Relaxed point defects in Ag2GaAlTe4 (I-4)

Each is one defect in a periodic cell, named by the atoms that it adds and removes. Nearby atoms may have rearranged, and its site needn't be the most stable one. Unless it was free, the lattice is the bulk crystal's, which may come from another functional.

One Te vacancy (Ag12Al6Ga6Te23, charge +2), relaxed in r2SCAN+rVV10:
47
Lattice="-9.5091 3.1697 -6.0115 -3.1697 9.5091 6.0115 3.1697 9.5091 -6.0115" pbc="T T T"
Ag -6.285 9.379 -9.064
Ag -6.365 15.874 -9.013
Te -4.657 11.076 -7.558
Te -7.946 14.098 -7.581
Te -7.931 7.837 -7.479
Ga -6.682 12.156 -6.452
Ag -3.141 9.249 -6.057
Ga -6.432 6.317 -5.957
Ag -9.534 9.527 -5.962
Ga 0.022 12.635 -5.994
Te -7.785 17.357 -4.66
Te -1.483 10.979 -4.611
Te -7.899 4.731 -4.494
Te -4.901 7.868 -4.482
Te 1.495 7.86 -4.479
Te -7.843 11.133 -4.42
Al -6.388 3.188 -3.058
Al -0.045 9.438 -3.064
Al -6.317 9.492 -3.017
Ag -9.555 12.814 -2.989
Ag -3.234 6.337 -2.886
Ag -2.72 12.355 -2.668
Al -6.71 16.409 -2.546
Te -4.552 17.335 -1.604
Te -1.521 1.717 -1.459
Te -4.779 4.523 -1.489
Te -7.932 8.042 -1.521
Te -1.606 8.052 -1.476
Te -11.038 11.002 -1.536
Te -4.778 11.016 -1.522
Te -7.925 14.434 -1.454
Te -1.565 14.475 -1.524
Ag -5.896 6.679 -0.369
Ag -0.094 12.614 -0.104
Ga -9.466 9.559 -0.022
Ga -3.168 9.567 0.001
Ag -6.299 12.716 0.023
Ag -0.007 18.925 -0.003
Ga -3.173 15.793 0.079
Te -1.736 4.745 1.52
Te -8.058 11.155 1.475
Te -1.732 11.16 1.512
Te -4.602 8.024 1.564
Te -4.686 14.299 1.574
Ag -6.285 9.715 2.947
Al -3.131 6.391 2.982
Al -3.181 12.725 3.033

One Te vacancy (Ag12Al6Ga6Te23, charge -2), relaxed in r2SCAN+rVV10:
47
Lattice="-9.5091 3.1697 -6.0115 -3.1697 9.5091 6.0115 3.1697 9.5091 -6.0115" pbc="T T T"
Ag -6.305 12.616 -11.945
Ag -6.212 9.248 -9.123
Al -3.185 12.496 -9.042
Ag -6.522 15.756 -8.914
Te -4.758 11.068 -7.616
Te -7.956 7.795 -7.498
Te -7.899 14.006 -7.326
Ga -6.391 6.279 -5.976
Ag -9.478 9.578 -5.98
Ga -6.342 18.907 -5.962
Ga 0.015 12.572 -5.932
Ag -3.172 9.681 -5.842
Ga -5.71 12.92 -5.667
Te -7.69 11.139 -4.556
Te -4.915 7.909 -4.493
Te -7.623 17.151 -4.524
Te -7.825 4.717 -4.388
Te 1.51 7.84 -4.429
Te -1.479 11.209 -4.284
Ag -4.458 13.667 -3.421
Ag -3.205 6.305 -2.99
Al -6.399 9.52 -3.019
Al 0.073 9.54 -2.958
Ag -9.471 12.602 -3.003
Al -0.036 15.79 -3
Ag -3.24 18.989 -2.954
Al -5.976 15.588 -2.932
Te -4.665 11.072 -1.743
Te -1.816 14.323 -1.727
Te -1.557 1.645 -1.48
Te -4.728 4.461 -1.525
Te -7.933 7.969 -1.521
Te -1.596 8.044 -1.527
Te -11.095 10.882 -1.483
Te -7.963 14.429 -1.514
Te -4.819 17.418 -1.341
Ag -5.979 6.512 -0.274
Ag -0.074 12.773 -0.17
Ga -3.157 9.618 -0.086
Ag -6.28 12.675 -0.149
Ga -3.15 15.892 -0.038
Te -7.98 11.067 1.405
Te -1.693 4.761 1.489
Te -4.582 8.007 1.527
Te -1.673 11.12 1.508
Te -4.631 14.25 1.482
Al -3.186 12.667 3.009

One Te vacancy (Ag12Al6Ga6Te23, charge +1, atomic moments summing to 0.6 μB), relaxed in r2SCAN+rVV10:
47
Lattice="-9.5091 3.1697 -6.0115 -3.1697 9.5091 6.0115 3.1697 9.5091 -6.0115" pbc="T T T"
Ag -6.364 12.56 -11.931
Ag -6.041 9.219 -8.96
Al -3.222 12.602 -9.05
Ag -6.467 15.904 -8.974
Te -7.983 14.08 -7.544
Te -7.916 7.818 -7.423
Te -4.641 11.131 -7.433
Ga -7.261 11.563 -6.864
Ag -3.101 9.103 -6.297
Ga -6.454 6.257 -5.864
Ag -9.366 9.73 -5.946
Te -1.495 10.902 -4.733
Te -7.671 17.238 -4.72
Te -4.904 7.913 -4.496
Te -7.927 4.718 -4.383
Te 1.554 7.771 -4.361
Te -7.752 11.29 -4.254
Al -0.015 9.5 -3.08
Al -6.354 9.511 -2.997
Ag -3.222 6.378 -2.914
Ag -9.585 12.879 -2.882
Ag -2.685 12.295 -2.756
Al -7.041 16.907 -2.23
Te -4.486 17.152 -1.784
Te -1.578 14.465 -1.6
Te -4.755 4.517 -1.537
Te -7.914 8.003 -1.499
Te -1.6 8.09 -1.49
Te -11.058 11.01 -1.498
Te -4.756 11.023 -1.523
Te -1.491 1.702 -1.436
Te -7.924 14.576 -1.444
Ag -5.857 6.651 -0.348
Ag -0.131 12.64 -0.156
Ag -6.286 12.797 -0.051
Ga -3.138 3.14 0.002
Ga -9.459 9.549 -0.021
Ga -3.153 9.598 0.01
Ga -3.126 15.817 0.074
Te -1.687 4.814 1.436
Te -8.019 11.184 1.412
Te -1.714 11.192 1.529
Te -4.584 8.051 1.574
Te -4.661 14.317 1.563
Al -3.098 6.398 2.963
Ag -6.322 9.74 2.982
Al -3.177 12.738 3.05

One Te vacancy (Ag12Al6Ga6Te23, charge -1, atomic moments summing to 0.6 μB), loosely relaxed in r2SCAN+rVV10:
47
Lattice="-9.5091 3.1697 -6.0115 -3.1697 9.5091 6.0115 3.1697 9.5091 -6.0115" pbc="T T T"
Ag -6.278 12.627 -11.943
Ag -6.216 9.349 -9.077
Al -3.171 12.553 -9.019
Ag -6.456 15.763 -8.967
Te -7.923 7.781 -7.505
Te -4.748 11.127 -7.533
Te -7.855 14.044 -7.354
Ga -6.322 6.3 -6.004
Ag -9.46 9.543 -5.978
Ga -6.333 18.912 -5.968
Ga 0.032 12.564 -5.927
Ag -3.099 9.663 -5.82
Ga -5.899 12.87 -5.714
Te -4.88 7.909 -4.497
Te 1.508 7.851 -4.467
Te -7.71 11.121 -4.512
Te -7.669 17.2 -4.515
Te -7.773 4.741 -4.438
Te -1.453 11.212 -4.252
Ag -4.494 13.781 -3.687
Ag -3.209 6.301 -2.967
Al -6.356 9.506 -2.994
Ag -9.529 12.587 -3.003
Al -6.089 15.644 -2.986
Al -0.058 15.791 -3.026
Al 0.087 9.502 -2.945
Ag -3.244 18.978 -2.938
Te -1.852 14.321 -1.755
Te -4.629 11.082 -1.742
Te -1.55 1.639 -1.478
Te -4.742 4.478 -1.467
Te -7.914 7.963 -1.494
Te -1.582 8.027 -1.51
Te -11.123 10.849 -1.474
Te -7.919 14.346 -1.522
Te -4.83 17.362 -1.379
Ag -0.081 12.806 -0.203
Ag -6.072 6.416 -0.14
Ga -3.144 9.615 -0.085
Ag -6.256 12.604 -0.085
Ga -3.162 15.86 -0.017
Te -8.007 11.056 1.446
Te -1.688 4.766 1.487
Te -4.593 8.021 1.521
Te -1.656 11.136 1.484
Te -4.64 14.246 1.512
Al -3.17 12.659 3.009

One Ga vacancy (Ag12Al6Ga5Te24, charge -3), relaxed in r2SCAN+rVV10:
47
Lattice="-9.5091 3.1697 -6.0115 -3.1697 9.5091 6.0115 3.1697 9.5091 -6.0115" pbc="T T T"
Ag -6.333 12.669 -11.956
Al -3.191 12.533 -9.002
Ag -6.2 9.598 -8.921
Ag -6.489 15.747 -8.925
Te -7.921 7.828 -7.519
Te -4.835 11.432 -7.435
Te -7.878 13.968 -7.393
Ag -3.316 9.587 -6.139
Ag -9.433 15.797 -6.116
Ga -6.331 6.318 -6.02
Ga -0.053 12.69 -6.01
Ga -6.327 18.956 -6.025
Ag -9.449 9.587 -5.873
Ag -3.221 15.726 -5.85
Te -7.602 11.153 -4.629
Te -5.086 14.168 -4.625
Te -7.77 4.757 -4.462
Te -4.898 7.928 -4.505
Te -1.545 11.109 -4.537
Te -7.803 17.43 -4.483
Te 1.437 7.952 -4.418
Al -6.494 9.506 -3.064
Ag -9.398 12.534 -3.101
Ag -3.265 12.828 -3.098
Al -6.215 15.816 -3.077
Ag -3.174 6.361 -2.996
Al -0.002 9.681 -2.956
Al 0.005 15.836 -2.996
Ag -3.177 19.011 -2.998
Te -4.75 10.928 -1.589
Te -7.927 14.412 -1.577
Te -1.577 1.716 -1.495
Te -4.772 4.624 -1.545
Te -7.924 7.949 -1.491
Te -1.562 8.059 -1.516
Te -11.084 10.97 -1.501
Te -1.596 14.392 -1.493
Te -4.78 17.345 -1.462
Ag -6.29 12.708 -0.1
Ga -3.177 9.515 -0.032
Ga -3.143 15.914 0.015
Te -7.994 11.091 1.423
Te -1.709 4.751 1.499
Te -4.625 7.904 1.503
Te -1.689 11.078 1.512
Te -4.613 14.268 1.5
Al -3.139 12.676 3.004

One Ga vacancy (Ag12Al6Ga5Te24, charge -2, atomic moments summing to 0.7 μB), relaxed in r2SCAN+rVV10:
47
Lattice="-9.5091 3.1697 -6.0115 -3.1697 9.5091 6.0115 3.1697 9.5091 -6.0115" pbc="T T T"
Ag -6.327 12.674 -11.97
Al -3.194 12.573 -9.01
Ag -6.467 15.774 -8.95
Ag -6.218 9.564 -8.945
Te -7.927 7.828 -7.511
Te -4.863 11.412 -7.462
Te -7.853 13.994 -7.415
Ag -3.308 9.598 -6.096
Ag -9.443 15.815 -6.073
Ga -6.323 6.321 -6.028
Ga -0.035 12.681 -6.018
Ga -6.326 18.976 -6.019
Ag -9.46 9.578 -5.867
Ag -3.23 15.724 -5.854
Te -7.604 11.161 -4.652
Te -5.106 14.182 -4.629
Te -7.78 4.769 -4.472
Te -4.901 7.94 -4.503
Te -1.525 11.121 -4.512
Te -7.784 17.422 -4.482
Te 1.459 7.933 -4.444
Al -6.494 9.52 -3.057
Ag -9.397 12.523 -3.109
Ag -3.282 12.831 -3.106
Ag -3.178 6.361 -3.003
Al 0.015 9.613 -2.964
Al -6.22 15.814 -3.04
Al 0.005 15.841 -2.988
Te -4.748 10.933 -1.589
Te -7.931 14.394 -1.571
Te -1.569 1.711 -1.504
Te -4.771 4.631 -1.532
Te -7.922 7.963 -1.48
Te -1.565 8.046 -1.51
Te -11.081 10.974 -1.502
Te -1.604 14.381 -1.502
Te -4.773 17.367 -1.459
Ag -6.296 12.694 -0.092
Ga -3.179 9.514 -0.026
Ga -3.161 15.898 0.02
Te -8.004 11.096 1.447
Te -1.712 4.751 1.505
Te -4.627 7.897 1.497
Te -1.684 11.068 1.513
Te -4.623 14.26 1.501
Ag -6.333 9.504 3.001
Al -3.135 12.678 3.002

One Al vacancy (Ag12Al5Ga6Te24, charge -3), relaxed in r2SCAN+rVV10:
47
Lattice="-9.5091 3.1697 -6.0115 -3.1697 9.5091 6.0115 3.1697 9.5091 -6.0115" pbc="T T T"
Ag -6.343 12.666 -12.003
Ag -6.277 9.347 -9.157
Al -3.172 12.615 -9.018
Ag -6.374 15.86 -8.92
Te -4.737 11.114 -7.551
Te -7.93 7.776 -7.497
Te -7.92 14.11 -7.412
Ga -6.306 6.184 -6.062
Ag -3.017 9.378 -6.114
Ag -9.493 9.522 -6.002
Ga -6.149 12.677 -5.952
Ga -0.008 12.67 -6.018
Ga -6.486 18.995 -5.962
Ag -3.284 15.703 -5.885
Ag -9.415 16.015 -5.887
Te -4.911 7.925 -4.553
Te 1.486 7.907 -4.45
Te -7.778 11.101 -4.505
Te -1.45 11.06 -4.502
Te -7.833 4.741 -4.433
Te -7.567 17.338 -4.375
Te -5.058 14.314 -4.344
Ag -3.185 6.333 -3.058
Ag -3.195 12.751 -3.127
Al -6.354 9.482 -3.009
Al 0.052 9.526 -2.973
Al -0.045 15.865 -2.999
Ag -9.397 12.774 -2.907
Ag -3.289 18.99 -2.892
Te -7.838 14.609 -1.658
Te -4.828 17.109 -1.672
Te -11.097 11.017 -1.573
Te -1.585 1.709 -1.532
Te -4.779 4.632 -1.502
Te -7.921 8.072 -1.452
Te -1.601 8.055 -1.523
Te -4.768 11.004 -1.528
Te -1.579 14.384 -1.487
Ag -6.479 12.801 -0.119
Ga -3.207 15.988 -0.078
Ga -3.205 9.533 -0.002
Te -4.615 14.265 1.447
Te -1.722 4.762 1.518
Te -4.682 7.933 1.502
Te -8.043 11.113 1.451
Te -1.693 11.105 1.497
Al -3.169 12.71 2.977

One Al vacancy (Ag12Al5Ga6Te24, charge -2, atomic moments summing to 0.7 μB), relaxed in r2SCAN+rVV10:
47
Lattice="-9.5091 3.1697 -6.0115 -3.1697 9.5091 6.0115 3.1697 9.5091 -6.0115" pbc="T T T"
Ag -6.34 12.673 -12.014
Ag -6.269 9.362 -9.087
Al -3.175 12.626 -9.013
Ag -6.371 15.864 -8.934
Te -7.92 7.766 -7.494
Te -4.732 11.14 -7.516
Te -7.93 14.122 -7.437
Ag -3.013 9.374 -6.122
Ga -6.3 6.182 -6.046
Ag -9.488 9.524 -6.011
Ga -0.002 12.674 -6.017
Ga -6.429 18.972 -5.963
Ga -6.202 12.703 -5.945
Ag -3.262 15.722 -5.91
Ag -9.474 15.967 -5.929
Te -4.9 7.927 -4.561
Te -7.792 11.112 -4.499
Te -1.459 11.062 -4.511
Te -7.833 4.741 -4.436
Te 1.508 7.905 -4.449
Te -5.047 14.368 -4.355
Te -7.623 17.295 -4.419
Ag -3.189 6.324 -3.069
Ag -3.188 12.751 -3.091
Al -6.342 9.492 -3.024
Al 0.039 9.512 -2.977
Al -0.024 15.869 -3.006
Ag -9.417 12.77 -2.885
Ag -3.283 18.995 -2.894
Te -7.846 14.611 -1.663
Te -4.806 17.108 -1.672
Te -1.586 1.708 -1.528
Te -4.772 4.635 -1.502
Te -1.604 8.042 -1.529
Te -7.903 8.059 -1.47
Te -11.085 10.995 -1.539
Te -4.772 11.014 -1.53
Te -1.594 14.404 -1.495
Ag -6.492 12.792 -0.128
Ga -3.196 9.525 -0.006
Ga -3.212 15.987 -0.042
Te -4.624 14.254 1.439
Te -1.71 4.765 1.511
Te -4.676 7.942 1.508
Te -8.04 11.108 1.464
Te -1.697 11.087 1.511
Al -3.175 12.708 2.983

One interstitial Te atom (Ag12Al6Ga6Te25, charge -2), loosely relaxed in r2SCAN+rVV10:
49
Lattice="-9.5091 3.1697 -6.0115 -3.1697 9.5091 6.0115 3.1697 9.5091 -6.0115" pbc="T T T"
Ag -6.232 10.387 -9.764
Ag -6.363 15.816 -8.978
Al -3.106 12.484 -8.824
Te -4.849 11.076 -7.474
Te -7.973 14.144 -7.487
Te -7.743 7.218 -7.183
Ag -9.236 9.246 -6.11
Ag -3.107 9.465 -5.999
Ga -6.384 12.66 -6.017
Ag -3.116 15.808 -5.952
Ga -6.395 18.874 -5.978
Ga 0.072 12.581 -5.93
Ga -6.006 6.164 -5.712
Te 1.398 8.769 -5.183
Te -7.834 11.058 -4.504
Te -4.973 14.316 -4.527
Te -1.559 11.169 -4.423
Te -7.962 17.469 -4.419
Te -4.679 7.907 -4.319
Te -7.572 4.706 -4.202
Te 0.855 5.933 -3.416
Ag -9.657 12.727 -3.151
Al 0.049 9.519 -3.122
Al -6.347 9.459 -3.038
Ag -3.249 12.819 -2.994
Al -0.039 15.801 -2.987
Al -6.428 15.876 -2.969
Ag -3.031 6.165 -2.877
Ag -3.06 19.028 -2.866
Te -1.475 1.853 -1.593
Te -11.026 10.898 -1.551
Te -4.706 10.883 -1.604
Te -7.959 14.267 -1.596
Te -7.89 7.992 -1.484
Te -1.43 7.983 -1.472
Te -1.648 14.435 -1.457
Te -4.742 17.258 -1.512
Te -4.716 4.525 -1.381
Ag -6.693 12.196 -0.309
Ag -12.129 13.072 -0.223
Ga -3.099 9.463 -0.06
Ag -0.07 12.675 0.019
Ga -3.361 15.717 0.228
Te -5.251 13.977 1.156
Te -1.671 4.768 1.522
Te -4.601 7.936 1.519
Te -1.88 11.193 1.487
Te -8.103 10.882 1.596
Al -3.377 13.033 2.796

One interstitial Te atom (Ag12Al6Ga6Te25, charge -1, atomic moments summing to 0.6 μB), loosely relaxed in r2SCAN+rVV10:
49
Lattice="-9.5091 3.1697 -6.0115 -3.1697 9.5091 6.0115 3.1697 9.5091 -6.0115" pbc="T T T"
Ag -6.114 10.537 -9.869
Ag -6.333 15.795 -9.048
Al -3.05 12.501 -8.889
Te -4.779 11.093 -7.52
Te -7.93 14.14 -7.525
Te -8.223 7.206 -6.806
Ag -3.006 9.457 -6.095
Ga -6.324 12.666 -6.065
Ga -6.299 18.896 -6.051
Ga 0.076 12.569 -5.98
Ag -9.474 15.854 -5.996
Ga -6.055 6.229 -5.852
Ag -9.447 9.541 -5.877
Te 1.2 8.567 -5.092
Te -4.94 14.327 -4.574
Te -4.71 7.956 -4.465
Te -7.767 11.157 -4.459
Te -1.579 11.19 -4.46
Te -7.871 17.527 -4.485
Te -7.552 4.697 -4.292
Te 1.179 5.728 -3.238
Al -6.324 9.466 -3.065
Al -0.041 9.578 -3.05
Ag -9.691 12.717 -3.115
Ag -3.28 12.81 -3.007
Al -0.082 15.803 -2.972
Al -6.395 15.9 -3.044
Ag -3.135 6.286 -2.916
Ag -3.204 18.952 -2.893
Te -7.996 14.352 -1.658
Te -1.54 1.667 -1.577
Te -7.86 7.971 -1.558
Te -11.034 10.882 -1.558
Te -4.72 10.9 -1.593
Te -1.507 8.009 -1.493
Te -1.625 14.356 -1.457
Te -4.717 17.122 -1.497
Te -4.693 4.538 -1.424
Ag -6.598 12.407 -0.306
Ag -6.26 6.311 0.018
Ga -3.143 9.476 -0.034
Ag -12.279 12.824 -0.032
Ga -3.216 15.608 0.313
Te -5.144 14.037 1.311
Te -4.622 7.938 1.524
Te -8.03 10.944 1.502
Te -1.821 11.191 1.452
Te -1.746 4.749 1.564
Al -3.331 12.885 2.876

One interstitial Te atom (Ag12Al6Ga6Te25, charge -3, atomic moments summing to 0.6 μB), relaxed in r2SCAN+rVV10:
49
Lattice="-9.5091 3.1697 -6.0115 -3.1697 9.5091 6.0115 3.1697 9.5091 -6.0115" pbc="T T T"
Ag -6.156 10.598 -10.054
Ag -6.337 15.769 -9.037
Al -3.074 12.424 -8.858
Te -4.851 11.005 -7.614
Te -7.962 14.17 -7.471
Te -7.769 7.324 -7.106
Ag -3.102 9.502 -6.025
Ga -6.402 12.548 -5.985
Ag -9.205 9.318 -5.925
Ga 0.053 12.627 -5.94
Ag -3.095 15.795 -5.902
Ga -6.369 18.757 -5.925
Ga -5.999 6.194 -5.724
Te 1.287 8.86 -5.167
Te -5.012 14.355 -4.531
Te -1.609 11.224 -4.443
Te -4.607 7.881 -4.33
Te -7.886 11.083 -4.262
Te -8.022 17.419 -4.328
Te -7.529 4.682 -4.235
Te 0.968 5.876 -3.553
Al 0.021 9.63 -3.089
Al -6.326 9.381 -3.039
Ag -9.848 12.745 -2.976
Ag -3.299 12.901 -3.008
Al -0.067 15.815 -2.969
Al -6.435 15.873 -2.954
Ag -2.939 6.13 -2.866
Ag -2.995 19.039 -2.807
Te -4.638 10.827 -1.653
Te -1.435 1.923 -1.584
Te -7.986 14.258 -1.581
Te -7.834 7.915 -1.519
Te -1.357 7.951 -1.482
Te -1.678 14.445 -1.462
Te -4.736 17.277 -1.498
Te -4.73 4.539 -1.41
Te -11.118 10.829 -1.427
Ag -6.706 12.09 -0.425
Ag -12.148 13.097 -0.229
Ga -3.059 9.421 -0.08
Ag -0.066 12.703 -0.026
Ga -3.447 15.691 0.211
Te -5.275 13.933 1.111
Te -4.593 7.953 1.514
Te -1.871 11.188 1.454
Te -1.702 4.775 1.564
Te -8.035 10.856 1.603
Al -3.371 13.055 2.717

Te in place of one Ag atom (Ag11Al6Ga6Te25, charge +1), loosely relaxed in r2SCAN+rVV10:
48
Lattice="-9.5091 3.1697 -6.0115 -3.1697 9.5091 6.0115 3.1697 9.5091 -6.0115" pbc="T T T"
Te -6.838 15.188 -9.499
Ag -6.353 9.471 -9.012
Al -3.068 12.596 -8.968
Te -7.925 7.809 -7.475
Te -4.762 11.197 -7.545
Te -8.159 13.979 -7.313
Ga -6.259 6.421 -6.008
Ag -3.164 9.541 -5.995
Ag -9.437 9.565 -5.966
Ga -0.057 12.67 -6.042
Ga -6.212 12.658 -5.941
Ag -9.55 15.995 -5.891
Te -7.567 4.469 -4.739
Te 1.456 7.903 -4.48
Te -4.846 7.973 -4.457
Te -7.732 11.131 -4.462
Te -1.473 11.112 -4.475
Te -4.818 14.344 -4.524
Te -7.734 17.496 -4.502
Ag -3.225 6.296 -2.994
Al -0.104 9.408 -3.031
Ag -9.45 12.726 -2.995
Ag -3.162 12.738 -3.013
Al -6.312 15.886 -3.009
Ag -3.125 19.002 -2.976
Al -6.286 9.556 -2.922
Al -0.048 15.943 -2.912
Te -7.978 8.093 -1.644
Te -1.584 1.745 -1.503
Te -4.817 4.659 -1.466
Te -1.638 7.974 -1.47
Te -11.03 10.991 -1.529
Te -4.682 11.034 -1.484
Te -7.877 14.431 -1.5
Te -1.605 14.422 -1.484
Te -4.749 17.344 -1.485
Ag -6.407 6.496 -0.075
Ag -0.102 18.908 -0.115
Ga -9.412 9.53 -0.028
Ga -3.15 9.533 0.019
Ag -6.304 12.71 0.002
Ga -3.206 15.864 0.026
Te -1.832 4.888 1.452
Te -4.634 7.936 1.494
Te -7.943 11.076 1.513
Te -1.687 11.108 1.54
Te -4.634 14.278 1.544
Al -3.159 12.698 3.015

Te in place of one Ag atom (Ag11Al6Ga6Te25, charge +2, atomic moments summing to 0.6 μB), loosely relaxed in r2SCAN+rVV10:
48
Lattice="-9.5091 3.1697 -6.0115 -3.1697 9.5091 6.0115 3.1697 9.5091 -6.0115" pbc="T T T"
Ag -6.226 9.485 -8.981
Te -7.892 7.842 -7.508
Te -4.752 11.262 -7.527
Te -7.884 14.192 -7.521
Ga -6.3 6.355 -6.014
Ag -9.477 9.541 -6.008
Ag -3.208 9.528 -6.031
Ga -6.336 12.697 -6
Ag -9.52 15.797 -5.982
Ag -3.185 15.896 -5.961
Ga -0.172 12.856 -5.909
Ga -6.199 18.88 -5.891
Te -7.814 4.721 -4.605
Te -4.871 7.948 -4.498
Te -7.795 11.114 -4.493
Te -1.51 11.106 -4.512
Te -4.855 14.261 -4.495
Te -7.797 17.374 -4.494
Te 1.332 7.769 -4.385
Ag -9.471 6.31 -3.079
Al -6.347 3.191 -3.03
Ag -3.155 6.402 -3.006
Al -6.32 9.538 -3.001
Al -0.03 9.634 -2.951
Ag -9.443 12.724 -2.976
Ag -3.177 12.697 -2.972
Al -6.327 15.81 -2.996
Al 0.024 15.81 -3.007
Ag -3.087 18.935 -2.937
Te -1.835 2.027 -1.628
Te -7.902 8.006 -1.555
Te -4.815 4.748 -1.545
Te -1.549 8.064 -1.511
Te -10.869 10.808 -1.543
Te -4.742 10.983 -1.484
Te -7.88 14.376 -1.454
Te -1.551 14.368 -1.489
Te -4.778 17.324 -1.501
Te -0.519 18.644 -0.503
Ga -3.267 15.748 -0.079
Ga -3.15 9.525 -0.006
Ag -6.352 12.622 0.037
Te -1.677 4.773 1.489
Te -4.572 7.916 1.515
Te -4.672 14.253 1.523
Te -7.999 11.048 1.584
Te -1.696 11.069 1.559
Al -3.091 12.753 2.969

Te in place of one Ga atom (Ag12Al6Ga5Te25, charge +2, atomic moments summing to 0.7 μB), relaxed in r2SCAN+rVV10:
48
Lattice="-9.5091 3.1697 -6.0115 -3.1697 9.5091 6.0115 3.1697 9.5091 -6.0115" pbc="T T T"
Ag -6.398 9.455 -9.117
Te -4.604 11.038 -7.764
Te -8.047 14.294 -7.699
Te -7.923 7.818 -7.519
Ga -6.346 6.357 -6.022
Ag -3.137 9.484 -6.02
Te -6.367 12.633 -6.023
Te -7.804 4.759 -4.536
Te -4.854 7.921 -4.522
Te 1.454 7.943 -4.544
Te -1.507 11.115 -4.517
Te -7.803 17.415 -4.542
Te -4.756 14.422 -4.353
Te -7.993 10.926 -4.252
Al -6.26 3.22 -3.113
Ag -9.472 6.394 -3.085
Al -0.088 9.451 -3.081
Ag -3.171 6.355 -2.989
Ag -3.158 12.676 -2.959
Al -0.02 15.85 -3.01
Al -6.272 9.423 -2.929
Ag -9.59 12.724 -2.902
Al -6.402 15.922 -2.92
Te -1.583 1.714 -1.52
Te -4.76 4.641 -1.515
Te -7.941 8.012 -1.491
Te -1.566 8.018 -1.478
Te -11.131 10.953 -1.474
Te -4.74 10.968 -1.481
Te -7.918 14.381 -1.472
Te -1.595 14.389 -1.495
Te -4.709 17.336 -1.522
Ag -0.011 0.024 -0.009
Ga -3.188 3.147 -0.039
Ag -0.025 6.272 0.031
Ag -6.282 6.371 -0.004
Ga -9.502 9.514 -0.007
Ga -3.137 9.508 0.006
Ag -6.296 12.687 0.011
Ag -0.054 12.679 0.023
Ga -3.187 15.834 0.011
Te -1.761 4.731 1.508
Te -4.621 7.946 1.513
Te -8.002 11.076 1.472
Te -1.711 11.096 1.532
Te -4.643 14.28 1.525
Ag -6.31 9.528 2.998
Al -3.178 12.7 3.008

Te in place of one Al atom (Ag12Al5Ga6Te25, charge +3), relaxed in r2SCAN+rVV10:
48
Lattice="-9.5091 3.1697 -6.0115 -3.1697 9.5091 6.0115 3.1697 9.5091 -6.0115" pbc="T T T"
Ag -6.417 9.54 -9.01
Al -3.202 12.67 -8.994
Ag -6.378 15.858 -9.025
Te -7.889 14.101 -7.573
Te -7.944 7.823 -7.506
Te -4.758 11.152 -7.526
Ga -6.387 12.59 -6.052
Ag -9.503 9.54 -6.002
Ag -3.178 9.52 -5.954
Ga -6.432 6.441 -5.9
Te -4.72 14.202 -4.709
Te -7.965 17.566 -4.664
Te 1.48 7.944 -4.568
Te -7.84 4.739 -4.473
Te -4.867 7.939 -4.46
Te -7.824 11.107 -4.454
Te -1.438 11.092 -4.522
Ag -3.164 12.647 -3.053
Ag -3.184 6.334 -2.974
Al -6.325 9.536 -2.976
Al -0.018 9.47 -3.017
Ag -9.526 12.704 -2.986
Te -6.391 15.783 -2.988
Te -1.583 1.696 -1.55
Te -1.567 14.353 -1.572
Te -4.75 4.612 -1.512
Te -7.937 8.044 -1.545
Te -1.584 8.026 -1.514
Te -11.14 11.015 -1.536
Te -4.732 11.003 -1.501
Te -4.636 17.393 -1.344
Te -8.105 14.193 -1.189
Ag -6.251 6.411 -0.089
Ga -9.487 9.577 -0.105
Ag 0.038 12.644 -0.109
Ag -0.001 0.05 -0.004
Ga -3.137 3.165 -0.011
Ga -3.128 9.537 -0.021
Ag -6.295 12.578 0.113
Ga -3.089 15.725 0.051
Te -1.688 4.756 1.484
Te -4.614 7.958 1.476
Te -1.648 11.118 1.485
Te -4.641 14.265 1.547
Te -8.092 11.047 1.551
Al -3.17 6.347 2.94
Ag -6.334 9.492 2.996
Al -3.15 12.674 2.994

Ag in place of one Te atom (Ag13Al6Ga6Te23, charge -1), relaxed in r2SCAN+rVV10:
48
Lattice="-9.5091 3.1697 -6.0115 -3.1697 9.5091 6.0115 3.1697 9.5091 -6.0115" pbc="T T T"
Ag -6.333 12.677 -12.001
Ag -6.41 9.267 -9.231
Al -3.192 12.556 -9.077
Ag -6.45 15.752 -8.979
Te -4.803 11.005 -7.792
Te -7.964 7.791 -7.507
Te -7.947 14.032 -7.445
Ga -6.321 6.291 -6.067
Ga -5.938 12.694 -6.03
Ga -0.033 12.681 -5.986
Ga -6.365 18.984 -6.004
Ag -3.363 9.637 -5.916
Te -7.731 11.089 -4.606
Te -7.786 4.747 -4.49
Te -4.925 7.881 -4.484
Te 1.457 7.959 -4.453
Te -1.525 11.132 -4.475
Ag -4.845 14.278 -4.49
Te -7.665 17.29 -4.518
Al -6.439 9.475 -3.051
Ag -3.249 6.269 -2.965
Al -0.038 9.548 -2.968
Ag -9.386 12.668 -3.044
Al -5.921 15.877 -2.989
Ag -3.206 19.047 -2.971
Ag -3.118 12.727 -2.882
Te -4.816 10.982 -1.576
Te -7.844 14.508 -1.638
Te -1.598 1.727 -1.486
Te -4.86 4.559 -1.471
Te -7.973 7.978 -1.505
Te -1.65 8.033 -1.524
Te -11.05 11.007 -1.52
Te -1.588 14.48 -1.458
Te -4.772 17.524 -1.303
Ag -6.364 12.767 -0.1
Ag -6.272 6.415 -0.008
Ag -0.03 6.363 0.019
Ga -3.197 9.556 -0.034
Ag -0.002 12.681 -0.029
Ga -3.198 15.955 0.04
Te -7.989 11.098 1.413
Te -1.728 4.759 1.521
Te -4.631 7.976 1.548
Te -1.713 11.093 1.518
Te -4.647 14.276 1.498
Al -3.151 6.376 3.017
Al -3.191 12.684 2.997
